Relaxed structures from a DFT study of a free-standing (110) film of 2 cation layers cut from tetragonal (P42/nmc) Hf0.5Zr0.5O2; indexed on a 3.6 × 3.6 × 5.2 Å cell, Hf and Zr in alternate planes, in-plane lattice relaxed, with areas as cut, bare

They can include metastable forms, forms that only their symmetry keeps from distorting, and reference structures, such as a clean host or a free molecule. Many lattices were held, and may come from another functional. Learned potentials proposed many of the starting structures, and made any amorphous part.

A film (2 Hf, 8 O and 2 Zr atoms), relaxed in r2SCAN+rVV10 with its symmetry held with the lattice free:
12
Lattice="4.8696 0 0 0 4.8719 0 0 0 18.8" pbc="T T F"
O 3.63 1.29 6.997
O 1.24 3.582 6.997
Zr 2.435 0 8.044
Hf 0 2.436 8.165
O 3.652 1.14 9.4
O 1.217 1.268 9.4
O 3.652 3.604 9.4
O 1.217 3.732 9.4
Hf 2.435 2.436 10.635
Zr 0 0 10.756
O 3.675 1.29 11.803
O 1.195 3.582 11.803
